Relaxed surfaces of Pt2Te (P63/mmc)

Miller indices refer to the conventional cell with roughly a = 4.0 Å, c = 8.8 Å. A slab's termination, or an adsorbate's site, needn't be the most stable one. Unless it was free, the lattice is the bulk crystal's, which may come from another functional.

A (10-12) slab (20 Pt and 10 Te atoms), relaxed in r2SCAN:
30
Lattice="3.9105 0 0 0 11.1569 0 0 0 26.8265" pbc="T T F"
Pt 1.955 2.13 7.367
Te 0 5.414 8.019
Te 1.955 10.844 7.976
Pt 1.955 7.082 8.119
Pt 0 8.911 8.147
Pt 0 2.723 8.973
Pt 0 0.142 9.834
Te 1.955 3.19 10.69
Pt 0 5.077 10.689
Pt 1.955 6.933 10.784
Te 0 8.822 10.752
Pt 1.955 0.67 11.624
Pt 1.955 9.282 12.52
Te 0 1.219 13.443
Pt 1.955 3.039 13.415
Pt 0 4.883 13.411
Te 1.955 6.703 13.383
Pt 0 9.798 14.307
Pt 0 7.252 15.203
Pt 0 0.99 16.043
Pt 1.955 2.846 16.138
Te 0 4.732 16.136
Te 1.955 10.257 16.074
Pt 1.955 7.78 16.993
Pt 1.955 5.199 17.854
Pt 0 0.84 18.708
Pt 1.955 10.168 18.68
Te 1.955 2.508 18.807
Te 0 8.235 18.85
Pt 0 5.792 19.46

A (10-11) slab (20 Pt and 10 Te atoms), relaxed in r2SCAN:
30
Lattice="3.9105 0 0 1.9552 9.4905 0 0 0 29.5556" pbc="T T F"
Te 1.955 3.999 6.84
Pt 3.91 2.325 7.971
Pt 3.91 5.088 8.249
Te 1.955 9.383 8.999
Pt 3.91 7.513 9.541
Pt 1.955 2.889 9.67
Pt 1.955 5.766 10.094
Pt 1.955 0.536 10.814
Te 3.91 4.067 10.931
Pt 3.91 1.581 12.387
Te 3.91 7.937 12.362
Pt 1.955 6.175 12.907
Pt 3.91 4.377 13.489
Te 1.955 2.541 13.983
Pt 1.955 8.889 13.988
Pt 1.955 0.424 15.568
Te 1.955 6.773 15.572
Pt 3.91 4.936 16.067
Pt 1.955 3.138 16.648
Te 3.91 1.377 17.194
Pt 3.91 7.732 17.169
Te 3.91 5.247 18.624
Pt 1.955 8.778 18.742
Pt 1.955 3.547 19.462
Pt 1.955 6.424 19.886
Pt 3.91 1.8 20.015
Te 3.91 9.42 20.556
Pt 3.91 4.226 21.307
Pt 3.91 6.988 21.585
Te 1.955 5.314 22.715

A (11-23) slab (28 Pt and 14 Te atoms), relaxed in r2SCAN with the first 15 atoms held:
42
Lattice="6.7732 0 0 3.3866 10.6305 0 0 0 25.6709" pbc="T T F"
Pt 1.129 3.24 11.207
Pt 4.515 6.772 11.199
Te 3.387 10.321 11.203
Pt 2.258 0.918 12.015
Te 3.387 4.467 12.018
Pt 9.031 8.016 12.022
Pt 4.515 2.161 12.837
Pt 7.902 5.693 12.83
Te 6.773 9.242 12.834
Te 6.773 3.388 13.649
Pt 9.031 10.469 13.645
Pt 5.644 6.937 13.653
Pt 1.129 1.082 14.468
Pt 4.515 4.614 14.461
Te 3.387 8.163 14.464
Te 6.306 3.056 7.928
Te 5.874 9.92 7.904
Te 3.132 6.231 8.124
Pt 0.502 0.74 8.636
Pt 1.792 4.036 8.704
Pt 3.662 8.662 8.996
Pt 8.101 10.352 9.183
Pt 2.938 1.764 9.472
Pt 4.456 4.329 9.512
Pt 8.059 7.607 9.495
Pt 5.564 2.02 10.383
Te 6.746 5.627 10.423
Pt 5.97 8.953 10.393
Te 3.391 2.213 15.203
Pt 5.668 9.381 15.177
Pt 2.303 5.928 15.286
Pt 4.476 0.037 16.07
Pt 1.31 3.569 16.146
Te 6.664 6.813 16.1
Pt 5.73 4.595 16.847
Te 6.864 1.092 16.979
Pt 8.768 8.311 16.992
Pt 4.065 6.668 17.371
Pt 4.426 9.295 17.55
Pt 4.549 2.41 17.556
Te 2.945 4.416 18.103
Te 6.892 9.755 18.309

A (11-22) slab (24 Pt and 12 Te atoms), relaxed in r2SCAN:
36
Lattice="6.7732 0 0 0 9.6898 0 0 0 24.3921" pbc="T T F"
Te 6.622 1.994 7.377
Te 3.538 6.839 7.377
Pt 2.318 2.123 8.345
Pt 2.579 4.656 8.295
Pt 1.068 6.968 8.345
Pt 0.808 9.501 8.295
Pt 4.78 3.183 8.845
Pt 5.38 8.028 8.845
Te 0.149 4.82 9.455
Te 3.237 9.664 9.455
Pt 5.748 0.981 10.095
Pt 4.411 5.826 10.095
Pt 1.129 2.43 10.788
Pt 2.258 7.275 10.788
Te 3.44 3.743 11.32
Te 6.72 8.588 11.32
Pt 2.235 0.237 11.938
Pt 1.152 5.082 11.938
Pt 4.538 1.562 12.454
Pt 5.621 6.407 12.454
Te 0.053 2.901 13.072
Te 3.333 7.746 13.072
Pt 4.515 4.214 13.605
Pt 5.644 9.059 13.605
Pt 1.025 0.818 14.297
Pt 2.362 5.663 14.297
Te 3.536 1.824 14.937
Te 6.624 6.669 14.937
Pt 1.393 3.461 15.547
Pt 1.993 8.306 15.547
Pt 5.705 4.521 16.047
Pt 4.455 9.366 16.047
Pt 5.965 1.988 16.097
Pt 4.194 6.833 16.097
Te 3.236 4.65 17.015
Te 0.151 9.495 17.015
